Relaxed structures: I-42d CaGeN2(001) on F-43m GaAs(100)

1 cell of CaGeN2(001) on 2 of GaAs(100), with [010] along [001]; the film is strained by +4.0% and +4.0% in the plane and −5.1% along its normal. The learned potential PET-MAD placed the film on the substrate, for up to three pairs of terminations. DFT then relaxed up to 6 Å on each side of the interface, with the rest of the substrate held and the rest of the film rigid, and the same atoms of each slab alone.

The interface (16 As, 11 Ca, 16 Ga, 11 Ge and 22 N atoms), relaxed in r2SCAN+rVV10:
76
Lattice="3.9949 3.9949 0 -3.9949 3.9949 0 0 0 56" pbc="T T F"
As 0.002 5.972 7.5
Ga -1.498 5.989 9.285
Ga 1.494 5.989 9.292
As -1.999 3.994 10.612
As 1.998 3.991 10.613
Ga 0 0.022 12.045
Ga -0.001 3.974 12.044
As 0 1.998 13.46
As 0 5.992 13.46
Ga -1.998 1.998 14.872
Ga 1.998 1.998 14.872
As -1.998 3.995 16.285
As 1.997 3.995 16.285
Ga 0 0 17.697
Ga 0 3.995 17.697
As 0 1.998 19.109
As 0 5.992 19.109
Ga -1.998 1.998 20.522
Ga 1.998 1.998 20.522
As -1.998 3.995 21.934
As 1.997 3.995 21.934
Ga 0 0 23.347
Ga 0 3.995 23.347
As -0.022 1.993 24.716
As 0.017 6 24.798
Ga 1.937 1.995 26.125
Ga -1.937 1.998 26.213
As 1.997 3.947 27.573
As -1.946 4.045 27.578
Ga 0.034 7.73 28.918
Ga 0.039 4.304 29.027
N 0.134 6.083 30.036
As -0.235 1.918 30.085
Ge 1.674 6.064 31.177
Ca -1.837 6.119 31.426
N -2.012 3.674 32.183
N 1.487 4.49 32.2
Ge -0.243 4.062 32.89
Ca -0.184 0.288 33.065
N -0.637 5.808 33.623
N 0.081 2.536 33.907
Ca 1.729 6.148 34.518
Ge 1.785 2.16 34.625
N -2.539 4.48 35.445
N 2.158 3.804 35.456
Ca -0.193 4.123 36.308
Ge 3.801 4.125 36.308
N -0.528 1.791 37.15
N 0.139 6.459 37.15
Ca 1.804 2.127 37.985
Ge 1.803 6.122 37.985
N -1.856 3.792 38.823
N 1.468 4.457 38.823
Ge -0.194 4.125 39.661
Ca 3.802 4.123 39.66
N 0.139 2.464 40.503
N -0.528 5.786 40.503
Ge 1.803 2.127 41.338
Ca 1.804 6.122 41.338
N 2.139 3.792 42.176
N -2.527 4.457 42.176
Ca -0.193 4.123 43.013
Ge 3.801 4.125 43.014
N 0.133 6.453 43.82
N -0.543 1.772 43.898
Ca 1.807 2.114 44.693
Ge 1.756 6.084 44.693
N 1.355 4.395 45.412
N -1.916 3.663 45.684
Ca -0.203 0.238 46.349
Ge -0.227 4.076 46.392
N 0.27 2.449 47.222
N -0.567 5.723 47.204
Ge 1.974 2.632 47.927
Ca 1.776 6.098 48.101
N 2.647 4.125 48.503

The strained slab of I-42d CaGeN2(001) alone (11 Ca, 11 Ge and 22 N atoms), relaxed in r2SCAN+rVV10:
44
Lattice="3.9949 3.9949 0 -3.9949 3.9949 0 0 0 30.72" pbc="T T F"
N -0.191 6.95 6.531
Ca 1.828 2.11 6.924
Ge 1.321 6.3 7.084
N -1.783 3.772 7.799
N 1.505 4.605 7.822
Ge -0.141 4.106 8.619
Ca 3.709 4.104 8.67
N 0.266 2.413 9.337
N -0.467 5.681 9.61
Ge 1.841 2.082 10.324
Ca 1.822 6.114 10.312
N 2.154 3.772 11.137
N -2.53 4.448 11.187
Ca -0.194 4.123 12.005
Ge 3.8 4.124 12.005
N -0.528 1.79 12.847
N 0.139 6.458 12.848
Ca 1.803 2.126 13.682
Ge 1.802 6.121 13.682
N -1.857 3.791 14.521
N 1.468 4.457 14.52
Ge -0.194 4.124 15.358
Ca 3.801 4.123 15.358
N 0.139 2.463 16.201
N -0.528 5.785 16.2
Ge 1.802 2.126 17.035
Ca 1.803 6.121 17.035
N 2.138 3.791 17.873
N -2.527 4.457 17.873
Ca -0.194 4.123 18.711
Ge 3.8 4.124 18.711
N 0.133 6.452 19.517
N -0.543 1.771 19.595
Ca 1.806 2.114 20.39
Ge 1.756 6.083 20.39
N 1.355 4.394 21.11
N -1.916 3.662 21.381
Ca -0.203 0.237 22.046
Ge -0.227 4.075 22.089
N 0.27 2.448 22.919
N -0.567 5.722 22.901
Ge 1.974 2.631 23.624
Ca 1.775 6.097 23.798
N 2.647 4.125 24.2

The interface (16 As, 11 Ca, 16 Ga, 11 Ge and 22 N atoms), relaxed in r2SCAN+rVV10:
76
Lattice="3.9949 3.9949 0 -3.9949 3.9949 0 0 0 53.76" pbc="T T F"
Ga -3.994 3.994 6.87
As -0.006 2.286 6.965
As -0.003 5.702 6.965
Ga 1.994 1.995 8.472
Ga 1.993 5.991 8.471
As -2 3.992 9.92
As 1.999 3.991 9.919
Ga 0 0 11.327
Ga 0 3.995 11.327
As 0 1.998 12.74
As 0 5.992 12.74
Ga -1.998 1.998 14.152
Ga 1.998 1.998 14.152
As -1.998 3.995 15.565
As 1.997 3.995 15.565
Ga 0 0 16.977
Ga 0 3.995 16.977
As 0 1.998 18.389
As 0 5.992 18.389
Ga -1.998 1.998 19.802
Ga 1.998 1.998 19.802
As -1.998 3.995 21.214
As 1.997 3.995 21.214
Ga -0.005 4.002 22.606
Ga 0.006 7.98 22.645
As 0.014 2.025 24.024
As 0.027 5.96 24.046
Ga -1.991 5.971 25.443
Ga -1.953 2.013 25.471
As -2.362 3.991 26.834
As 2.168 3.967 26.948
Ga -0.121 4.269 27.526
N 0.026 4.678 29.334
Ge 1.749 4.151 29.639
Ca -2.104 4.05 29.778
N -1.587 1.669 30.495
N 1.761 2.524 30.564
Ge 0.066 2.039 31.291
Ca -0.03 5.907 31.392
N -3.521 4.302 31.983
N -0.273 3.569 32.323
Ca 2.045 3.969 32.944
Ge -1.971 3.959 33.017
N -1.664 5.639 33.84
N 1.635 6.311 33.847
Ca -0.009 2 34.694
Ge -0.01 5.996 34.695
N 3.651 3.662 35.537
N 0.323 4.335 35.537
Ca -2.007 3.998 36.372
Ge 1.987 3.998 36.372
N 1.652 2.334 37.209
N 2.323 5.663 37.21
Ge -0.01 2.001 38.048
Ca -0.009 5.995 38.047
N 0.323 0.34 38.89
N -0.344 3.662 38.889
Ge -2.008 3.998 39.725
Ca 1.988 3.998 39.725
N -1.672 5.663 40.563
N 1.652 6.329 40.562
Ca -0.009 2 41.4
Ge -0.01 5.996 41.401
N 0.317 4.329 42.206
N 3.636 3.643 42.285
Ca -2.005 3.985 43.08
Ge 1.94 3.96 43.08
N 1.539 2.271 43.799
N 2.263 5.534 44.07
Ca -0.019 6.104 44.736
Ge -0.043 1.952 44.778
N -0.383 3.599 45.591
N -3.541 4.32 45.608
Ge -1.837 4.503 46.313
Ca 1.96 3.974 46.487
N -1.164 5.996 46.89
